Relaxed surfaces of Hf6C5H (C2/m)

Miller indices refer to the conventional cell with roughly a = 5.7 Å, b = 9.9 Å, c = 5.7 Å, beta = 109.4°. A slab's termination, or an adsorbate's site, needn't be the most stable one. Unless it was free, the lattice is the bulk crystal's, which may come from another functional.

A (131) slab with H added as an adsorbate (20 C, 5 H and 24 Hf atoms), relaxed in RPBE with the first 24 atoms held:
49
Lattice="7.3963 0 0 2.9562 8.8989 0 0 0 22.2254" pbc="T T F"
Hf 5.22 0.769 6.346
C 5.9 2.988 6.268
C 1.491 4.474 6.334
C 7.38 7.422 6.297
C 2.955 8.888 6.292
C 2.986 1.481 6.355
Hf 6.771 5.142 6.43
Hf 8.103 2.21 6.454
Hf 3.68 3.564 6.458
H 4.464 5.939 6.485
Hf 9.497 6.767 6.455
Hf 5.254 8.301 6.465
H 5.213 0.752 8.586
Hf 1.506 4.466 8.608
Hf 2.865 1.545 8.741
C 8.129 2.224 8.692
Hf 5.97 3.067 8.705
C 3.712 3.699 8.665
C 6.66 5.194 8.681
C 9.61 6.7 8.667
Hf 7.355 7.315 8.725
C 5.187 8.168 8.678
Hf 3.031 8.871 8.692
Hf 4.412 5.921 8.783
Hf 5.201 8.185 10.94
Hf 8.078 2.121 11.032
C 5.919 2.967 11.047
Hf 3.781 3.657 10.99
Hf 6.55 5.225 11.036
Hf 2.263 6.781 11.007
C 7.396 7.391 11.042
Hf 5.163 0.734 11.121
C 2.953 1.507 11.06
H 8.852 4.398 11.149
C 4.428 5.935 11.068
C 2.961 8.892 11.068
H 5.412 8.318 13.013
Hf 7.481 7.324 13.241
Hf 2.989 1.612 13.265
Hf 5.945 2.976 13.285
Hf 4.334 5.844 13.323
C 9.514 6.583 13.304
C 5.179 0.709 13.395
C 0.743 2.183 13.443
C 3.659 3.719 13.389
Hf 8.832 4.407 13.377
C 6.626 5.2 13.423
Hf 10.277 8.894 13.364
H 4.065 7.59 14.544

A (131) slab with H added as an adsorbate (20 C, 5 H and 24 Hf atoms), relaxed in RPBE with the first 24 atoms held:
49
Lattice="7.3963 0 0 2.9562 8.8989 0 0 0 22.2254" pbc="T T F"
Hf 5.22 0.769 6.346
C 5.9 2.988 6.268
C 1.491 4.474 6.334
C 7.38 7.422 6.297
C 2.955 8.888 6.292
C 2.986 1.481 6.355
Hf 6.771 5.142 6.43
Hf 8.103 2.21 6.454
Hf 3.68 3.564 6.458
H 4.464 5.939 6.485
Hf 9.497 6.767 6.455
Hf 5.254 8.301 6.465
H 5.213 0.752 8.586
Hf 1.506 4.466 8.608
Hf 2.865 1.545 8.741
C 8.129 2.224 8.692
Hf 5.97 3.067 8.705
C 3.712 3.699 8.665
C 6.66 5.194 8.681
C 9.61 6.7 8.667
Hf 7.355 7.315 8.725
C 5.187 8.168 8.678
Hf 3.031 8.871 8.692
Hf 4.412 5.921 8.783
H 8.875 4.47 10.824
Hf 5.195 8.177 10.939
C 7.39 0.006 11.045
Hf 8.082 2.128 11.024
C 5.924 2.981 11.038
Hf 3.777 3.658 10.98
Hf 6.577 5.228 11.037
Hf 9.646 6.782 10.998
Hf 5.141 0.733 11.104
C 2.937 1.506 11.067
C 4.422 5.924 11.053
C 7.398 7.392 11.063
H 5.146 8.158 13.237
Hf 7.268 0.061 13.297
Hf 2.974 1.639 13.262
Hf 5.941 2.987 13.263
C 3.659 3.722 13.345
Hf 4.356 5.798 13.259
Hf 7.507 7.336 13.261
C 5.155 0.727 13.385
C 0.74 2.216 13.42
C 6.648 5.209 13.406
C 2.222 6.681 13.4
Hf 8.83 4.434 13.781
H 1.485 4.43 15.643

A (131) slab with H added as an adsorbate (20 C, 5 H and 24 Hf atoms), relaxed in RPBE with the first 24 atoms held:
49
Lattice="7.3963 0 0 2.9562 8.8989 0 0 0 22.2254" pbc="T T F"
Hf 5.22 0.769 6.346
C 5.9 2.988 6.268
C 1.491 4.474 6.334
C 7.38 7.422 6.297
C 2.955 8.888 6.292
C 2.986 1.481 6.355
Hf 6.771 5.142 6.43
Hf 8.103 2.21 6.454
Hf 3.68 3.564 6.458
H 4.464 5.939 6.485
Hf 9.497 6.767 6.455
Hf 5.254 8.301 6.465
H 5.213 0.752 8.586
Hf 1.506 4.466 8.608
Hf 2.865 1.545 8.741
C 8.129 2.224 8.692
Hf 5.97 3.067 8.705
C 3.712 3.699 8.665
C 6.66 5.194 8.681
C 9.61 6.7 8.667
Hf 7.355 7.315 8.725
C 5.187 8.168 8.678
Hf 3.031 8.871 8.692
Hf 4.412 5.921 8.783
Hf 5.192 8.184 10.94
C 7.393 0.004 11.034
Hf 8.082 2.141 11.014
C 5.919 2.974 11.035
Hf 3.787 3.646 10.977
Hf 6.572 5.225 11.046
C 4.421 5.924 11.047
Hf 9.637 6.774 10.994
Hf 5.154 0.727 11.103
C 2.946 1.497 11.053
H 8.814 4.457 11.132
C 7.387 7.393 11.062
Hf 4.307 5.806 13.242
H 5.13 8.209 13.229
Hf 7.3 0.056 13.279
Hf 2.971 1.625 13.259
Hf 5.935 2.941 13.261
Hf 8.858 4.418 13.335
Hf 7.536 7.376 13.265
C 5.172 0.731 13.392
C 0.756 2.215 13.447
C 3.661 3.713 13.375
C 2.234 6.679 13.411
C 6.646 5.249 13.538
H 6.152 4.984 14.533

A (131) slab with S added as an adsorbate (20 C, 4 H, 24 Hf and 1 S atoms), relaxed in RPBE with the first 24 atoms held:
49
Lattice="7.3963 0 0 2.9562 8.8989 0 0 0 22.2254" pbc="T T F"
Hf 5.22 0.769 6.346
C 5.9 2.988 6.268
C 1.491 4.474 6.334
C 7.38 7.422 6.297
C 2.955 8.888 6.292
C 2.986 1.481 6.355
Hf 6.771 5.142 6.43
Hf 8.103 2.21 6.454
Hf 3.68 3.564 6.458
H 4.464 5.939 6.485
Hf 9.497 6.767 6.455
Hf 5.254 8.301 6.465
H 5.213 0.752 8.586
Hf 1.506 4.466 8.608
Hf 2.865 1.545 8.741
C 8.129 2.224 8.692
Hf 5.97 3.067 8.705
C 3.712 3.699 8.665
C 6.66 5.194 8.681
C 9.61 6.7 8.667
Hf 7.355 7.315 8.725
C 5.187 8.168 8.678
Hf 3.031 8.871 8.692
Hf 4.412 5.921 8.783
Hf 5.195 8.186 10.916
C 7.382 0.005 11.031
Hf 8.084 2.13 11.012
C 5.921 2.965 11.044
Hf 3.778 3.65 11.007
Hf 6.556 5.242 11.05
Hf 2.262 6.78 11.021
C 2.96 1.513 11.059
C 4.427 5.929 11.084
C 7.398 7.395 11.088
Hf 5.157 0.717 11.151
H 1.497 4.423 11.183
H 4.887 8.713 12.721
C 5.226 0.716 13.344
Hf 2.956 1.519 13.328
Hf 5.956 2.964 13.278
Hf 4.379 5.832 13.35
Hf 0.009 0.01 13.357
C 0.749 2.227 13.391
C 3.683 3.692 13.407
Hf 1.475 4.41 13.417
C 6.71 5.136 13.355
C 9.592 6.627 13.4
Hf 7.47 7.335 13.351
S 5.244 7.973 14.887

A (131) slab (20 C, 4 H and 24 Hf atoms), relaxed in RPBE with the first 24 atoms held:
48
Lattice="7.3963 0 0 2.9562 8.8989 0 0 0 22.2254" pbc="T T F"
Hf 5.22 0.769 6.346
C 5.9 2.988 6.268
C 1.491 4.474 6.334
C 7.38 7.422 6.297
C 2.955 8.888 6.292
C 2.986 1.481 6.355
Hf 6.771 5.142 6.43
Hf 8.103 2.21 6.454
Hf 3.68 3.564 6.458
H 4.464 5.939 6.485
Hf 9.497 6.767 6.455
Hf 5.254 8.301 6.465
H 5.213 0.752 8.586
Hf 1.506 4.466 8.608
Hf 2.865 1.545 8.741
C 8.129 2.224 8.692
Hf 5.97 3.067 8.705
C 3.712 3.699 8.665
C 6.66 5.194 8.681
C 9.61 6.7 8.667
Hf 7.355 7.315 8.725
C 5.187 8.168 8.678
Hf 3.031 8.871 8.692
Hf 4.412 5.921 8.783
Hf 5.196 8.176 10.943
C 7.389 0.004 11.045
Hf 8.078 2.132 11.021
C 5.92 2.974 11.033
Hf 3.786 3.655 10.985
Hf 6.578 5.226 11.033
C 4.422 5.928 11.047
Hf 2.252 6.781 11.002
Hf 5.147 0.734 11.117
C 2.94 1.5 11.061
H 8.839 4.451 11.14
C 7.395 7.398 11.056
H 5.145 8.152 13.232
Hf 7.275 0.057 13.297
Hf 2.972 1.636 13.269
Hf 5.946 2.99 13.271
Hf 4.355 5.799 13.259
Hf 7.506 7.333 13.269
C 5.158 0.726 13.393
C 3.664 3.719 13.369
Hf 8.828 4.432 13.377
C 6.65 5.212 13.435
C 2.227 6.678 13.43
C 0.75 2.213 13.455
